Relaxed structures: Fm-3m LiCl(100) on I-42m NiSi3P4(102)

6 cells of LiCl(100) on 1 of NiSi3P4(102), with [001] along [010]; the film is strained by +1.4% and −4.2% in the plane and +1.3% along its normal. The learned potential PET-MAD placed the film on the substrate, for up to three pairs of terminations. DFT then relaxed up to 6 Å on each side of the interface, with the rest of the substrate held and the rest of the film rigid, and the same atoms of each slab alone.

The interface (48 Cl, 48 Li, 13 Ni, 52 P and 39 Si atoms), relaxed in r2SCAN+rVV10:
200
Lattice="5.1548 0 0 0 14.6 0 0 0 57.6" pbc="T T F"
P 1.194 1.849 6.8
P 1.347 5.435 7.383
P 1.139 9.335 7.472
P 1.273 12.862 7.553
Si 0.593 3.485 8.109
Ni 0.561 7.343 8.104
Si 0.567 0.312 8.188
Si 0.396 11.055 8.656
Ni 2.15 1.862 9.103
Si 2.522 5.512 9.223
Si 2.401 8.995 9.235
P 3.768 0.256 9.319
P 3.755 3.537 9.29
P 3.929 7.311 9.257
Si 2.579 12.913 9.349
P 3.577 10.94 9.564
Ni 0.059 11.024 11.029
P 1.27 1.906 11.122
Si 5.077 3.7 11.121
Si 5.069 0.112 11.164
P 1.344 5.462 11.227
Si 0.009 7.294 11.153
P 1.24 9.179 11.179
P 1.217 12.854 11.187
P 3.91 11.01 12.908
Si 2.577 1.87 12.985
P 3.823 3.772 12.97
Ni 2.577 5.52 12.985
P 3.823 7.268 13
Si 2.577 9.17 12.985
Si 2.577 12.82 12.985
P 3.91 0.03 13.061
P 1.332 5.53 14.733
Ni 0 0.04 14.81
P 1.245 1.788 14.824
Si 0 3.69 14.81
Si 0 7.34 14.81
Si 0 10.99 14.81
P 1.245 12.892 14.794
P 1.332 9.15 14.886
P 3.91 0.05 16.558
Si 2.577 1.86 16.634
Si 2.577 5.51 16.634
P 3.823 7.412 16.62
Ni 2.577 9.16 16.634
P 3.823 10.908 16.649
Si 2.577 12.81 16.634
P 3.91 3.67 16.711
P 1.245 1.932 18.445
P 1.332 9.17 18.383
Si 0 0.03 18.46
Ni 0 3.68 18.46
P 1.245 5.428 18.474
Si 0 7.33 18.46
Si 0 10.98 18.46
P 1.332 12.79 18.536
P 3.91 3.69 20.208
Si 2.577 1.85 20.285
Si 2.577 5.5 20.285
Si 2.577 9.15 20.285
P 3.823 11.052 20.27
Ni 2.577 12.8 20.285
P 3.823 14.548 20.299
P 3.91 7.31 20.361
P 1.332 12.81 22.033
Si 0 0.02 22.11
Si 0 3.67 22.11
P 1.245 5.572 22.095
Ni 0 7.32 22.11
P 1.245 9.068 22.124
Si 0 10.97 22.11
P 1.332 1.83 22.186
P 3.823 0.092 23.919
Ni 2.577 1.84 23.934
P 3.823 3.588 23.949
Si 2.577 5.49 23.934
P 3.91 7.33 23.858
Si 2.577 9.14 23.934
Si 2.577 12.79 23.934
P 3.91 10.95 24.011
P 1.35 1.875 25.701
Si 5.094 7.245 25.748
P 1.217 9.134 25.739
Si 0.001 0.042 25.775
Si 5.087 3.652 25.789
P 1.288 5.44 25.825
P 1.252 12.763 25.765
Ni 0.034 10.948 25.891
P 3.568 11.038 27.366
P 3.766 3.807 27.622
P 3.772 7.087 27.593
Si 2.582 9.062 27.573
P 3.952 0.024 27.698
Si 2.534 1.797 27.703
Si 2.369 13.01 27.732
Ni 2.157 5.475 27.837
Si 0.356 10.902 28.303
Si 0.567 7.044 28.743
Si 0.613 3.818 28.813
Ni 0.641 14.558 28.798
P 1.277 9.093 29.376
P 1.164 12.577 29.517
P 1.402 1.868 29.569
P 1.287 5.487 30.067
Cl 4.337 10.691 32.618
Cl 4.33 0.968 32.679
Cl 4.306 5.83 32.772
Cl 1.746 8.254 32.783
Cl 1.768 13.145 32.827
Li 1.76 0.973 32.865
Cl 1.742 3.393 32.852
Li 1.773 5.818 32.911
Li 4.319 8.265 32.949
Li 1.76 10.705 32.87
Li 4.335 13.136 32.901
Li 4.314 3.388 32.96
Li 4.329 0.958 35.299
Li 4.324 5.828 35.331
Li 1.746 8.262 35.332
Cl 1.752 10.694 35.35
Li 4.331 10.703 35.313
Li 1.756 13.136 35.332
Cl 1.751 0.96 35.373
Li 1.744 3.393 35.355
Cl 4.323 3.39 35.39
Cl 1.745 5.837 35.388
Cl 4.325 8.277 35.371
Cl 4.333 13.122 35.359
Li 1.75 0.964 37.935
Cl 4.327 0.964 37.935
Cl 1.75 3.397 37.935
Li 4.327 3.397 37.935
Li 1.75 5.83 37.935
Cl 4.327 5.83 37.935
Cl 1.75 8.264 37.935
Li 4.327 8.264 37.935
Li 1.75 10.697 37.935
Cl 4.327 10.697 37.935
Cl 1.75 13.13 37.935
Li 4.327 13.13 37.935
Cl 1.75 0.964 40.511
Li 4.327 0.964 40.511
Li 1.75 3.397 40.511
Cl 4.327 3.397 40.511
Cl 1.75 5.83 40.511
Li 4.327 5.83 40.511
Li 1.75 8.264 40.511
Cl 4.327 8.264 40.511
Cl 1.75 10.697 40.511
Li 4.327 10.697 40.511
Li 1.75 13.13 40.511
Cl 4.327 13.13 40.511
Li 1.75 0.964 43.086
Cl 4.327 0.964 43.086
Cl 1.75 3.397 43.086
Li 4.327 3.397 43.086
Li 1.75 5.83 43.086
Cl 4.327 5.83 43.086
Cl 1.75 8.264 43.086
Li 4.327 8.264 43.086
Li 1.75 10.697 43.086
Cl 4.327 10.697 43.086
Cl 1.75 13.13 43.086
Li 4.327 13.13 43.086
Cl 1.75 0.964 45.662
Li 4.327 0.964 45.662
Li 1.75 3.397 45.662
Cl 4.327 3.397 45.662
Cl 1.75 5.83 45.662
Li 4.327 5.83 45.662
Li 1.75 8.264 45.662
Cl 4.327 8.264 45.662
Cl 1.75 10.697 45.662
Li 4.327 10.697 45.662
Li 1.75 13.13 45.662
Cl 4.327 13.13 45.662
Cl 4.327 0.963 48.208
Cl 1.749 3.396 48.208
Cl 4.327 5.829 48.208
Cl 1.749 8.263 48.208
Cl 4.327 10.696 48.208
Cl 1.749 13.129 48.208
Li 1.763 0.966 48.274
Li 4.34 3.4 48.274
Li 1.763 5.833 48.274
Li 4.34 8.266 48.274
Li 1.763 10.7 48.274
Li 4.34 13.133 48.274
Li 4.331 0.965 50.652
Li 1.754 3.398 50.652
Li 4.331 5.832 50.652
Li 1.754 8.265 50.652
Li 4.331 10.698 50.652
Li 1.754 13.132 50.652
Cl 1.754 0.963 50.839
Cl 4.331 3.396 50.839
Cl 1.754 5.829 50.839
Cl 4.331 8.263 50.839
Cl 1.754 10.696 50.839
Cl 4.331 13.129 50.839

The strained slab of Fm-3m LiCl(100) alone (48 Cl and 48 Li atoms), relaxed in r2SCAN+rVV10:
96
Lattice="5.1548 0 0 0 14.6 0 0 0 32" pbc="T T F"
Cl 4.326 0.964 6.956
Cl 1.747 3.398 6.957
Cl 4.324 5.831 6.956
Cl 1.749 8.265 6.957
Cl 4.327 10.694 6.962
Cl 1.75 13.13 6.958
Li 1.76 0.967 7.151
Li 4.346 3.399 7.15
Li 1.766 5.833 7.153
Li 4.335 8.264 7.156
Li 1.753 10.696 7.157
Li 4.336 13.132 7.155
Li 4.332 0.967 9.514
Li 1.751 3.393 9.506
Li 4.33 5.826 9.509
Li 1.747 8.268 9.513
Li 4.327 10.694 9.51
Li 1.751 13.133 9.507
Cl 1.748 0.966 9.588
Cl 4.327 3.395 9.588
Cl 1.746 5.83 9.589
Cl 4.326 8.262 9.593
Cl 1.749 10.696 9.592
Cl 4.325 13.134 9.591
Li 1.747 0.964 12.14
Cl 4.325 0.964 12.14
Cl 1.747 3.398 12.14
Li 4.325 3.398 12.14
Li 1.747 5.831 12.14
Cl 4.325 5.831 12.14
Cl 1.747 8.264 12.14
Li 4.325 8.264 12.14
Li 1.747 10.698 12.14
Cl 4.325 10.698 12.14
Cl 1.747 13.131 12.14
Li 4.325 13.131 12.14
Cl 1.747 0.964 14.716
Li 4.325 0.964 14.716
Li 1.747 3.398 14.716
Cl 4.325 3.398 14.716
Cl 1.747 5.831 14.716
Li 4.325 5.831 14.716
Li 1.747 8.264 14.716
Cl 4.325 8.264 14.716
Cl 1.747 10.698 14.716
Li 4.325 10.698 14.716
Li 1.747 13.131 14.716
Cl 4.325 13.131 14.716
Li 1.747 0.964 17.291
Cl 4.325 0.964 17.291
Cl 1.747 3.398 17.291
Li 4.325 3.398 17.291
Li 1.747 5.831 17.291
Cl 4.325 5.831 17.291
Cl 1.747 8.264 17.291
Li 4.325 8.264 17.291
Li 1.747 10.698 17.291
Cl 4.325 10.698 17.291
Cl 1.747 13.131 17.291
Li 4.325 13.131 17.291
Cl 1.747 0.964 19.867
Li 4.325 0.964 19.867
Li 1.747 3.398 19.867
Cl 4.325 3.398 19.867
Cl 1.747 5.831 19.867
Li 4.325 5.831 19.867
Li 1.747 8.264 19.867
Cl 4.325 8.264 19.867
Cl 1.747 10.698 19.867
Li 4.325 10.698 19.867
Li 1.747 13.131 19.867
Cl 4.325 13.131 19.867
Cl 4.324 0.963 22.413
Cl 1.747 3.396 22.413
Cl 4.324 5.83 22.413
Cl 1.747 8.263 22.413
Cl 4.324 10.696 22.413
Cl 1.747 13.13 22.413
Li 1.76 0.967 22.479
Li 4.338 3.4 22.479
Li 1.76 5.833 22.479
Li 4.338 8.267 22.479
Li 1.76 10.7 22.479
Li 4.338 13.133 22.479
Li 4.329 0.965 24.857
Li 1.752 3.399 24.857
Li 4.329 5.832 24.857
Li 1.752 8.265 24.857
Li 4.329 10.699 24.857
Li 1.752 13.132 24.857
Cl 1.751 0.963 25.044
Cl 4.329 3.396 25.044
Cl 1.751 5.83 25.044
Cl 4.329 8.263 25.044
Cl 1.751 10.696 25.044
Cl 4.329 13.13 25.044
